Relaxed surfaces of Ta6Nb5Rh (Immm)

Miller indices refer to the conventional cell with roughly a = 4.7 Å, b = 6.6 Å, c = 13.8 Å. A slab's termination, or an adsorbate's site, needn't be the most stable one. Unless it was free, the lattice is the bulk crystal's, which may come from another functional.

A (123) slab with S added as an adsorbate (20 Nb, 4 Rh, 1 S and 24 Ta atoms), relaxed in RPBE with the first 24 atoms held:
49
Lattice="8.0594 0 0 -0.0316 11.5073 0 0 0 21.9393" pbc="T T F"
Nb 1.981 0.014 6.217
Nb 7.371 1.925 6.213
Nb 4.669 3.828 6.222
Ta 1.985 2.884 6.329
Ta 7.29 4.827 6.326
Nb 1.966 5.769 6.264
Ta 4.676 6.729 6.343
Ta 1.949 8.694 6.338
Nb 4.657 9.636 6.255
Ta 4.732 0.936 6.357
Rh 7.325 7.701 6.442
Ta 7.345 10.546 6.354
Ta 0.621 0.977 8.529
Ta 6.006 2.861 8.518
Nb 0.602 3.845 8.535
Ta 3.302 4.814 8.516
Ta 0.607 6.741 8.521
Ta 5.986 8.673 8.528
Ta 3.32 10.59 8.538
Rh 6.029 0.035 8.568
Nb 3.324 1.948 8.555
Nb 5.962 5.732 8.555
Nb 3.313 7.7 8.552
Nb 0.63 9.642 8.566
Nb 1.951 5.733 10.846
Nb 1.985 0.034 10.903
Ta 4.646 1.019 10.915
Nb 7.331 1.932 10.886
Ta 1.975 2.898 10.903
Rh 4.642 3.845 10.888
Ta 7.309 4.803 10.901
Ta 4.638 6.724 10.915
Nb 7.307 7.685 10.91
Ta 1.95 8.645 10.921
Nb 4.64 9.667 10.857
Ta 7.321 10.568 10.928
Rh 3.292 7.692 12.99
Ta 0.619 0.993 13.112
Ta 5.921 2.928 13.099
Ta 3.284 4.816 13.071
Ta 5.879 8.685 13.147
Ta 3.315 10.569 13.102
Nb 5.996 0.052 13.196
Nb 3.285 1.952 13.228
Nb 0.602 3.851 13.211
Nb 5.992 5.746 13.218
Ta 0.678 6.656 13.153
Nb 0.559 9.612 13.237
S 7.311 7.676 14.867

A (123) slab with S added as an adsorbate (20 Nb, 4 Rh, 1 S and 24 Ta atoms), relaxed in RPBE with the first 24 atoms held:
49
Lattice="8.0594 0 0 -0.0316 11.5073 0 0 0 21.9393" pbc="T T F"
Nb 1.981 0.014 6.217
Nb 7.371 1.925 6.213
Nb 4.669 3.828 6.222
Ta 1.985 2.884 6.329
Ta 7.29 4.827 6.326
Nb 1.966 5.769 6.264
Ta 4.676 6.729 6.343
Ta 1.949 8.694 6.338
Nb 4.657 9.636 6.255
Ta 4.732 0.936 6.357
Rh 7.325 7.701 6.442
Ta 7.345 10.546 6.354
Ta 0.621 0.977 8.529
Ta 6.006 2.861 8.518
Nb 0.602 3.845 8.535
Ta 3.302 4.814 8.516
Ta 0.607 6.741 8.521
Ta 5.986 8.673 8.528
Ta 3.32 10.59 8.538
Rh 6.029 0.035 8.568
Nb 3.324 1.948 8.555
Nb 5.962 5.732 8.555
Nb 3.313 7.7 8.552
Nb 0.63 9.642 8.566
Nb 2.001 0.032 10.897
Ta 4.657 1.04 10.931
Nb 7.327 1.939 10.89
Ta 1.984 2.889 10.874
Rh 4.632 3.852 10.893
Ta 7.293 4.79 10.909
Nb 1.922 5.748 10.882
Ta 4.62 6.741 10.862
Nb 7.312 7.68 10.905
Ta 1.955 8.64 10.928
Nb 4.663 9.665 10.872
Ta 7.324 10.577 10.923
Rh 3.29 7.673 12.981
Ta 0.608 0.969 13.094
Ta 3.275 4.815 13.062
Ta 5.947 8.687 13.078
Ta 3.336 10.548 13.109
Nb 5.979 0.074 13.224
Nb 3.308 1.937 13.237
Ta 5.961 2.983 13.189
Nb 0.695 3.792 13.227
Nb 5.872 5.824 13.203
Ta 0.595 6.665 13.158
Nb 0.605 9.604 13.175
S 7.23 4.726 14.886

A (123) slab with S added as an adsorbate (20 Nb, 4 Rh, 1 S and 24 Ta atoms), relaxed in RPBE with the first 24 atoms held:
49
Lattice="8.0594 0 0 -0.0316 11.5073 0 0 0 21.9393" pbc="T T F"
Nb 1.981 0.014 6.217
Nb 7.371 1.925 6.213
Nb 4.669 3.828 6.222
Ta 1.985 2.884 6.329
Ta 7.29 4.827 6.326
Nb 1.966 5.769 6.264
Ta 4.676 6.729 6.343
Ta 1.949 8.694 6.338
Nb 4.657 9.636 6.255
Ta 4.732 0.936 6.357
Rh 7.325 7.701 6.442
Ta 7.345 10.546 6.354
Ta 0.621 0.977 8.529
Ta 6.006 2.861 8.518
Nb 0.602 3.845 8.535
Ta 3.302 4.814 8.516
Ta 0.607 6.741 8.521
Ta 5.986 8.673 8.528
Ta 3.32 10.59 8.538
Rh 6.029 0.035 8.568
Nb 3.324 1.948 8.555
Nb 5.962 5.732 8.555
Nb 3.313 7.7 8.552
Nb 0.63 9.642 8.566
Nb 1.996 0.043 10.908
Ta 4.667 0.997 10.891
Nb 7.338 1.933 10.888
Ta 1.983 2.915 10.931
Rh 4.62 3.848 10.885
Ta 7.31 4.817 10.877
Nb 1.948 5.741 10.881
Ta 4.642 6.696 10.911
Nb 7.314 7.69 10.875
Ta 1.965 8.647 10.913
Nb 4.665 9.644 10.872
Ta 7.329 10.574 10.925
Ta 5.898 2.978 13.035
Rh 3.325 7.643 12.988
Ta 0.622 0.994 13.119
Ta 0.655 6.717 13.078
Ta 5.953 8.653 13.092
Ta 3.348 10.539 13.093
Nb 5.999 0.03 13.205
Ta 3.254 4.818 13.233
Nb 5.995 5.791 13.193
Nb 0.596 9.633 13.178
Nb 3.345 1.914 13.259
Nb 0.546 3.919 13.257
S 2.193 3.27 14.973

A (001) slab (10 Nb, 2 Rh and 12 Ta atoms), relaxed in r2SCAN with the first 12 atoms held:
24
Lattice="4.6716 0 0 0 6.5556 0 0 0 26.3928" pbc="T T F"
Nb 2.336 0 6.179
Ta 0 1.68 6.272
Ta 0 4.876 6.272
Rh 2.336 3.278 6.377
Ta 2.336 1.624 8.445
Ta 2.336 4.931 8.445
Nb 0 0 8.45
Nb 0 3.278 8.481
Nb 2.336 0 10.786
Ta 0 1.631 10.804
Nb 2.336 3.278 10.813
Ta 0 4.924 10.804
Rh 0 0 13.083
Ta 2.336 1.617 13.078
Nb 0 3.278 13.077
Ta 2.336 4.938 13.078
Nb 2.336 0 15.358
Ta 0 1.628 15.356
Nb 2.336 3.278 15.354
Ta 0 4.927 15.356
Ta 2.336 1.621 17.562
Nb 0 3.278 17.618
Ta 2.336 4.934 17.562
Nb 0 0 17.68

A (001) slab with F added as an adsorbate (1 F, 20 Nb, 4 Rh and 24 Ta atoms), relaxed in r2SCAN with the first 24 atoms held:
49
Lattice="4.6716 6.5556 0 -4.6716 6.5556 0 0 0 26.3928" pbc="T T F"
Nb -2.336 6.556 6.179
Nb 2.336 6.556 6.179
Ta 0 1.68 6.272
Ta 0 4.876 6.272
Ta 0 8.235 6.272
Ta 0 11.432 6.272
Rh -2.336 3.278 6.377
Rh 2.336 3.278 6.377
Ta -2.336 4.931 8.445
Ta 2.336 4.931 8.445
Ta -2.336 8.18 8.445
Ta 2.336 8.18 8.445
Nb 0 0 8.45
Nb 0 3.278 8.481
Nb 0 6.556 8.45
Nb 0 9.833 8.481
Ta 0 1.631 10.804
Nb -2.336 3.278 10.813
Nb 2.336 3.278 10.813
Ta 0 4.924 10.804
Nb -2.336 6.556 10.786
Nb 2.336 6.556 10.786
Ta 0 8.187 10.804
Ta 0 11.48 10.804
Rh 0 0.001 13.086
Nb -0.001 3.273 13.084
Ta -2.336 4.934 13.081
Ta 2.335 4.943 13.081
Rh -0.005 6.554 13.081
Ta -2.341 8.171 13.077
Ta 2.334 8.171 13.084
Nb -0.002 9.836 13.073
Ta -0.004 1.632 15.389
Nb 2.332 3.282 15.353
Ta 0.002 4.925 15.352
Nb -2.336 6.55 15.36
Nb 2.324 6.565 15.355
Ta -0.005 8.19 15.359
Nb 2.324 9.829 15.354
Ta -0.004 11.484 15.353
Ta 2.311 4.951 17.538
Ta -2.27 8.175 17.53
Ta -2.355 4.92 17.551
Ta 2.246 8.175 17.59
Nb 0 9.865 17.63
Nb -0.001 3.285 17.67
Nb -0.007 6.53 17.689
Nb -4.665 6.559 17.712
F -0.771 1.659 19.022

A (001) slab with F added as an adsorbate (1 F, 20 Nb, 4 Rh and 24 Ta atoms), relaxed in r2SCAN with the first 24 atoms held:
49
Lattice="4.6716 6.5556 0 -4.6716 6.5556 0 0 0 26.3928" pbc="T T F"
Nb 0 0 6.209
Nb 0 6.556 6.209
Nb 0 3.278 6.272
Ta -2.336 4.935 6.327
Ta 2.336 4.935 6.327
Ta -2.336 8.176 6.327
Ta 2.336 8.176 6.327
Nb 0 9.833 6.272
Ta 0 1.628 8.535
Nb -2.336 3.278 8.534
Nb 2.336 3.278 8.534
Ta 0 4.927 8.535
Nb -2.336 6.556 8.534
Nb 2.336 6.556 8.534
Ta 0 8.184 8.535
Ta 0 11.483 8.535
Rh 0 0 10.813
Nb 0 3.278 10.813
Ta -2.336 4.936 10.813
Ta 2.336 4.936 10.813
Rh 0 6.556 10.813
Ta -2.336 8.176 10.813
Ta 2.336 8.176 10.813
Nb 0 9.833 10.813
Ta 0 1.618 13.074
Nb -2.337 3.282 13.095
Ta -0.002 4.924 13.076
Nb 2.341 6.548 13.093
Nb -2.336 6.554 13.114
Ta 0 8.18 13.077
Nb -2.335 9.827 13.098
Ta 0 11.486 13.088
Nb -0.002 3.287 15.395
Ta 2.346 4.935 15.44
Nb -0.003 6.556 15.44
Ta 2.334 8.169 15.419
Nb 0.001 9.828 15.385
Ta -2.347 4.928 15.465
Nb -4.669 6.553 15.477
Ta -2.327 8.185 15.455
Rh -2.303 9.841 17.512
Rh 2.338 9.796 17.483
Ta -0.06 1.768 17.576
Ta 0.027 4.899 17.617
Ta 0.011 8.264 17.608
Nb -2.276 6.529 17.746
Nb 2.311 6.566 17.698
Ta -0.066 11.417 17.718
F -3.68 5.806 19.229

A (001) slab with F added as an adsorbate (1 F, 20 Nb, 4 Rh and 24 Ta atoms), relaxed in r2SCAN with the first 24 atoms held:
49
Lattice="4.6716 6.5556 0 -4.6716 6.5556 0 0 0 26.3928" pbc="T T F"
Nb 0 0 6.209
Nb 0 6.556 6.209
Nb 0 3.278 6.272
Ta -2.336 4.935 6.327
Ta 2.336 4.935 6.327
Ta -2.336 8.176 6.327
Ta 2.336 8.176 6.327
Nb 0 9.833 6.272
Ta 0 1.628 8.535
Nb -2.336 3.278 8.534
Nb 2.336 3.278 8.534
Ta 0 4.927 8.535
Nb -2.336 6.556 8.534
Nb 2.336 6.556 8.534
Ta 0 8.184 8.535
Ta 0 11.483 8.535
Rh 0 0 10.813
Nb 0 3.278 10.813
Ta -2.336 4.936 10.813
Ta 2.336 4.936 10.813
Rh 0 6.556 10.813
Ta -2.336 8.176 10.813
Ta 2.336 8.176 10.813
Nb 0 9.833 10.813
Ta -0.002 1.633 13.073
Nb 2.33 3.272 13.101
Ta -0.002 4.932 13.081
Nb -2.343 6.556 13.109
Nb 2.335 6.556 13.097
Ta -0.002 8.18 13.081
Nb 2.33 9.839 13.101
Ta -0.002 11.479 13.073
Nb -0.01 3.284 15.401
Ta 2.328 4.934 15.437
Nb 4.664 6.556 15.432
Ta 2.328 8.177 15.437
Nb -0.01 9.828 15.401
Ta -2.355 4.922 15.458
Nb -0.004 6.556 15.463
Ta -2.355 8.189 15.458
Rh 2.286 3.299 17.519
Rh 2.286 9.812 17.519
Ta -0.015 1.736 17.618
Ta -0.015 11.375 17.618
Ta 0.063 4.912 17.668
Nb -2.476 6.556 17.685
Nb 2.401 6.556 17.703
Ta 0.063 8.2 17.668
F -0.736 6.556 19.028

A (001) slab with F added as an adsorbate (1 F, 20 Nb, 4 Rh and 24 Ta atoms), relaxed in r2SCAN with the first 24 atoms held:
49
Lattice="4.6716 6.5556 0 -4.6716 6.5556 0 0 0 26.3928" pbc="T T F"
Nb 0 0 6.209
Nb 0 6.556 6.209
Nb 0 3.278 6.272
Ta -2.336 4.935 6.327
Ta 2.336 4.935 6.327
Ta -2.336 8.176 6.327
Ta 2.336 8.176 6.327
Nb 0 9.833 6.272
Ta 0 1.628 8.535
Nb -2.336 3.278 8.534
Nb 2.336 3.278 8.534
Ta 0 4.927 8.535
Nb -2.336 6.556 8.534
Nb 2.336 6.556 8.534
Ta 0 8.184 8.535
Ta 0 11.483 8.535
Rh 0 0 10.813
Nb 0 3.278 10.813
Ta -2.336 4.936 10.813
Ta 2.336 4.936 10.813
Rh 0 6.556 10.813
Ta -2.336 8.176 10.813
Ta 2.336 8.176 10.813
Nb 0 9.833 10.813
Ta 0 1.628 13.074
Nb -2.336 3.277 13.105
Nb 2.336 3.277 13.105
Ta 0 4.928 13.077
Nb -2.33 6.555 13.103
Nb 2.33 6.555 13.103
Ta 0 8.183 13.077
Ta 0 11.481 13.074
Nb 0 -0.001 15.439
Nb 0 3.256 15.389
Nb 0 9.853 15.39
Ta -2.335 4.93 15.452
Ta 2.335 4.93 15.452
Nb 0 6.555 15.459
Ta -2.335 8.179 15.451
Ta 2.335 8.179 15.451
Rh -2.335 3.277 17.522
Rh 2.335 3.277 17.522
Ta 0 1.672 17.619
Ta 0 4.835 17.647
Ta 0 8.274 17.648
Ta 0 11.436 17.62
Nb -2.381 6.554 17.712
Nb 2.381 6.554 17.712
F 0 6.555 19.037

A (100) slab (20 Nb, 4 Rh and 24 Ta atoms), relaxed in r2SCAN:
48
Lattice="6.5556 0 0 0 13.7602 0 0 0 21.9073" pbc="T T F"
Nb 0 2.257 7.455
Nb 3.278 2.258 7.471
Nb 3.278 6.88 7.504
Nb 0 11.503 7.455
Nb 3.278 11.502 7.471
Ta 1.667 0 7.576
Ta 4.888 0 7.576
Ta 1.607 4.572 7.567
Ta 4.949 4.572 7.567
Ta 1.607 9.188 7.567
Ta 4.949 9.188 7.567
Rh 0 6.88 7.707
Nb 0 0 9.817
Rh 3.278 0 9.838
Ta 1.643 2.262 9.779
Ta 4.913 2.262 9.779
Nb 0 4.557 9.797
Nb 3.278 4.576 9.77
Ta 1.652 6.88 9.753
Ta 4.904 6.88 9.753
Nb 0 9.203 9.797
Nb 3.278 9.184 9.77
Ta 1.643 11.499 9.779
Ta 4.913 11.499 9.779
Nb 0 2.304 12.138
Nb 3.278 2.323 12.111
Ta 1.635 4.618 12.128
Ta 4.921 4.618 12.128
Rh 0 6.88 12.07
Nb 3.278 6.88 12.091
Ta 1.635 9.142 12.128
Ta 4.921 9.142 12.128
Nb 3.278 11.438 12.111
Nb 0 11.457 12.138
Ta 1.626 0 12.155
Ta 4.929 0 12.155
Rh 3.278 0 14.2
Ta 1.671 2.308 14.34
Ta 4.884 2.308 14.34
Ta 1.61 6.88 14.331
Ta 4.945 6.88 14.331
Ta 1.671 11.452 14.34
Ta 4.884 11.452 14.34
Nb 0 0 14.404
Nb 0 4.622 14.437
Nb 0 9.138 14.437
Nb 3.278 4.623 14.452
Nb 3.278 9.137 14.452

A (100) slab with F added as an adsorbate (1 F, 20 Nb, 4 Rh and 24 Ta atoms), relaxed in r2SCAN with the first 24 atoms held:
49
Lattice="6.5556 0 0 0 13.7602 0 0 0 21.9073" pbc="T T F"
Nb 0 2.257 6.205
Nb 3.278 2.258 6.221
Nb 0 11.503 6.205
Nb 3.278 11.502 6.221
Ta 1.667 0 6.326
Ta 4.888 0 6.326
Ta 1.607 4.572 6.317
Ta 4.949 4.572 6.317
Nb 3.278 6.88 6.254
Ta 1.607 9.188 6.317
Ta 4.949 9.188 6.317
Rh 0 6.88 6.457
Ta 1.643 2.262 8.529
Ta 4.913 2.262 8.529
Nb 0 4.557 8.547
Nb 3.278 4.576 8.52
Ta 1.652 6.88 8.503
Ta 4.904 6.88 8.503
Nb 0 9.203 8.547
Nb 3.278 9.184 8.52
Ta 1.643 11.499 8.529
Ta 4.913 11.499 8.529
Nb 0 0 8.567
Rh 3.278 0 8.588
Nb 3.268 6.877 10.838
Rh 6.554 6.872 10.822
Ta 1.625 0.004 10.889
Ta 4.93 0.004 10.894
Nb 0 2.304 10.877
Nb 3.277 2.319 10.851
Ta 1.628 4.612 10.876
Ta 4.909 4.602 10.875
Ta 1.633 9.141 10.913
Ta 4.915 9.163 10.869
Nb 3.28 11.442 10.862
Nb 6.553 11.458 10.887
Rh 3.282 0.019 12.956
Ta 4.968 6.869 13.005
Ta 1.675 2.287 13.091
Ta 4.883 2.292 13.092
Ta 1.579 6.843 13.104
Ta 1.679 11.528 13.061
Ta 4.892 11.466 13.109
Nb 6.553 0.022 13.152
Nb 3.255 4.599 13.198
Nb 6.548 4.574 13.195
Nb 3.318 9.157 13.25
Nb 6.535 9.169 13.231
F 1.684 8.4 14.586

A (100) slab with F added as an adsorbate (1 F, 20 Nb, 4 Rh and 24 Ta atoms), relaxed in r2SCAN with the first 24 atoms held:
49
Lattice="6.5556 0 0 0 13.7602 0 0 0 21.9073" pbc="T T F"
Nb 0 2.257 6.205
Nb 3.278 2.258 6.221
Nb 0 11.503 6.205
Nb 3.278 11.502 6.221
Ta 1.667 0 6.326
Ta 4.888 0 6.326
Ta 1.607 4.572 6.317
Ta 4.949 4.572 6.317
Nb 3.278 6.88 6.254
Ta 1.607 9.188 6.317
Ta 4.949 9.188 6.317
Rh 0 6.88 6.457
Ta 1.643 2.262 8.529
Ta 4.913 2.262 8.529
Nb 0 4.557 8.547
Nb 3.278 4.576 8.52
Ta 1.652 6.88 8.503
Ta 4.904 6.88 8.503
Nb 0 9.203 8.547
Nb 3.278 9.184 8.52
Ta 1.643 11.499 8.529
Ta 4.913 11.499 8.529
Nb 0 0 8.567
Rh 3.278 0 8.588
Rh 0 6.88 10.809
Ta 1.627 0 10.887
Ta 4.929 0 10.887
Nb 0 2.302 10.886
Nb 3.278 2.315 10.854
Ta 1.639 4.616 10.882
Ta 4.917 4.616 10.882
Nb 3.278 6.88 10.867
Ta 1.639 9.144 10.882
Ta 4.917 9.144 10.882
Nb 3.278 11.445 10.854
Nb 0 11.458 10.886
Rh 3.278 0 12.95
Nb 0 0 13.133
Ta 1.688 2.287 13.096
Ta 4.867 2.287 13.096
Ta 1.556 6.88 13.099
Ta 4.999 6.88 13.099
Ta 1.688 11.474 13.096
Ta 4.867 11.474 13.096
Nb 0 4.604 13.17
Nb 3.278 4.56 13.203
Nb 0 9.157 13.17
Nb 3.278 9.2 13.203
F 3.278 6.88 14.451

A (100) slab with F added as an adsorbate (1 F, 20 Nb, 4 Rh and 24 Ta atoms), relaxed in r2SCAN with the first 24 atoms held:
49
Lattice="6.5556 0 0 0 13.7602 0 0 0 21.9073" pbc="T T F"
Nb 0 2.257 6.205
Nb 3.278 2.258 6.221
Nb 0 11.503 6.205
Nb 3.278 11.502 6.221
Ta 1.667 0 6.326
Ta 4.888 0 6.326
Ta 1.607 4.572 6.317
Ta 4.949 4.572 6.317
Nb 3.278 6.88 6.254
Ta 1.607 9.188 6.317
Ta 4.949 9.188 6.317
Rh 0 6.88 6.457
Ta 1.643 2.262 8.529
Ta 4.913 2.262 8.529
Nb 0 4.557 8.547
Nb 3.278 4.576 8.52
Ta 1.652 6.88 8.503
Ta 4.904 6.88 8.503
Nb 0 9.203 8.547
Nb 3.278 9.184 8.52
Ta 1.643 11.499 8.529
Ta 4.913 11.499 8.529
Nb 0 0 8.567
Rh 3.278 0 8.588
Rh 0 6.882 10.815
Nb 3.278 6.886 10.838
Ta 1.622 0.004 10.901
Ta 4.933 0.004 10.901
Nb 0 2.306 10.869
Nb 3.278 2.316 10.899
Ta 1.633 4.623 10.877
Ta 4.922 4.623 10.877
Ta 1.637 9.144 10.868
Ta 4.918 9.144 10.868
Nb 3.278 11.43 10.851
Nb 0 11.456 10.885
Rh 3.278 13.672 12.933
Ta 1.626 2.282 13.145
Ta 4.93 2.282 13.145
Ta 1.61 6.906 13.092
Ta 4.946 6.906 13.092
Ta 1.671 11.432 13.085
Ta 4.885 11.432 13.085
Nb 0 0.01 13.153
Nb 0 4.641 13.166
Nb 3.278 4.702 13.178
Nb 0 9.147 13.177
Nb 3.278 9.147 13.202
F 3.278 2.822 14.489

A (100) slab with F added as an adsorbate (1 F, 20 Nb, 4 Rh and 24 Ta atoms), relaxed in r2SCAN with the first 24 atoms held:
49
Lattice="6.5556 0 0 0 13.7602 0 0 0 21.9073" pbc="T T F"
Nb 0 2.257 6.205
Nb 3.278 2.258 6.221
Nb 0 11.503 6.205
Nb 3.278 11.502 6.221
Ta 1.667 0 6.326
Ta 4.888 0 6.326
Ta 1.607 4.572 6.317
Ta 4.949 4.572 6.317
Nb 3.278 6.88 6.254
Ta 1.607 9.188 6.317
Ta 4.949 9.188 6.317
Rh 0 6.88 6.457
Ta 1.643 2.262 8.529
Ta 4.913 2.262 8.529
Nb 0 4.557 8.547
Nb 3.278 4.576 8.52
Ta 1.652 6.88 8.503
Ta 4.904 6.88 8.503
Nb 0 9.203 8.547
Nb 3.278 9.184 8.52
Ta 1.643 11.499 8.529
Ta 4.913 11.499 8.529
Nb 0 0 8.567
Rh 3.278 0 8.588
Nb 3.275 6.88 10.847
Rh 6.552 6.88 10.827
Ta 1.62 0 10.898
Ta 4.927 0 10.878
Nb 3.266 2.317 10.852
Nb 6.551 2.305 10.883
Ta 1.616 4.636 10.899
Ta 4.898 4.584 10.868
Ta 1.616 9.125 10.899
Ta 4.898 9.176 10.868
Nb 3.266 11.444 10.852
Nb 6.551 11.455 10.883
Rh 3.268 0 12.946
Ta 4.971 6.88 12.955
Nb 6.554 0 13.148
Ta 1.667 2.301 13.093
Ta 4.863 2.262 13.085
Ta 1.667 11.459 13.093
Ta 4.863 11.498 13.085
Nb 3.272 4.575 13.196
Nb 6.526 4.551 13.176
Nb 3.272 9.186 13.196
Nb 6.526 9.209 13.176
Ta 1.591 6.88 13.381
F 1.718 6.88 15.272

A (123) slab (20 Nb, 4 Rh and 24 Ta atoms), relaxed in r2SCAN:
48
Lattice="7.9709 0 0 -0.0421 11.4135 0 0 0 21.8766" pbc="T T F"
Nb 1.95 0.019 7.458
Nb 7.275 1.912 7.456
Nb 4.6 3.801 7.462
Nb 1.921 5.733 7.506
Nb 4.597 9.565 7.499
Ta 4.676 0.929 7.605
Ta 1.949 2.863 7.578
Ta 7.183 4.801 7.572
Ta 4.61 6.683 7.592
Ta 1.908 8.634 7.588
Ta 7.247 10.465 7.601
Rh 7.224 7.647 7.707
Ta 3.246 4.779 9.745
Rh 5.954 0.042 9.796
Ta 0.602 0.975 9.763
Nb 3.275 1.938 9.786
Ta 5.922 2.839 9.753
Nb 0.576 3.82 9.762
Nb 5.875 5.689 9.787
Ta 0.579 6.695 9.751
Nb 3.258 7.646 9.781
Ta 5.904 8.614 9.759
Nb 0.605 9.575 9.8
Ta 3.268 10.514 9.77
Nb 1.961 0.043 12.114
Ta 4.587 1.024 12.124
Nb 7.233 1.925 12.09
Ta 1.936 2.888 12.114
Rh 4.554 3.82 12.08
Ta 7.198 4.762 12.106
Nb 1.89 5.701 12.076
Ta 4.563 6.663 12.117
Nb 7.208 7.631 12.096
Ta 1.916 8.581 12.126
Nb 4.591 9.587 12.09
Ta 7.221 10.497 12.131
Rh 3.242 7.63 14.17
Ta 0.588 1 14.299
Ta 5.832 2.934 14.272
Ta 3.22 4.812 14.276
Ta 0.587 6.643 14.289
Ta 5.856 8.593 14.285
Ta 3.283 10.475 14.304
Nb 5.908 0.062 14.415
Nb 3.234 1.951 14.421
Nb 0.588 3.844 14.419
Nb 5.869 5.712 14.378
Nb 0.574 9.544 14.371

A (123) slab with F added as an adsorbate (1 F, 20 Nb, 4 Rh and 24 Ta atoms), relaxed in r2SCAN with the first 24 atoms held:
49
Lattice="7.9709 0 0 -0.0421 11.4135 0 0 0 21.8766" pbc="T T F"
Nb 1.95 0.019 6.208
Nb 7.275 1.912 6.206
Nb 4.6 3.801 6.212
Nb 4.597 9.565 6.249
Ta 1.949 2.863 6.328
Ta 7.183 4.801 6.322
Nb 1.921 5.733 6.256
Ta 4.61 6.683 6.342
Ta 1.908 8.634 6.338
Ta 4.676 0.929 6.355
Ta 7.247 10.465 6.351
Rh 7.224 7.647 6.457
Rh 5.954 0.042 8.546
Ta 0.602 0.975 8.513
Nb 3.275 1.938 8.536
Ta 5.922 2.839 8.503
Nb 0.576 3.82 8.512
Ta 3.246 4.779 8.495
Nb 5.875 5.689 8.537
Ta 0.579 6.695 8.501
Nb 3.258 7.646 8.531
Ta 5.904 8.614 8.509
Ta 3.268 10.514 8.52
Nb 0.605 9.575 8.55
Nb 7.226 1.936 10.844
Rh 4.569 3.828 10.84
Nb 1.895 5.702 10.82
Nb 7.204 7.632 10.835
Nb 4.587 9.59 10.844
Nb 1.954 0.048 10.861
Ta 4.586 1.029 10.905
Ta 1.928 2.886 10.857
Ta 7.204 4.77 10.853
Ta 4.561 6.674 10.858
Ta 1.904 8.584 10.866
Ta 7.21 10.496 10.87
Rh 3.229 7.62 12.922
Ta 0.599 1.004 13.022
Ta 3.235 4.809 12.995
Ta 0.61 6.662 13.027
Ta 5.842 8.594 13.04
Ta 3.226 10.417 13.016
Ta 5.853 2.992 13.065
Nb 5.885 5.736 13.133
Nb 0.508 9.542 13.126
Nb 5.91 0.036 13.215
Nb 3.246 1.956 13.201
Nb 0.586 3.848 13.16
F 5.072 1.654 14.55
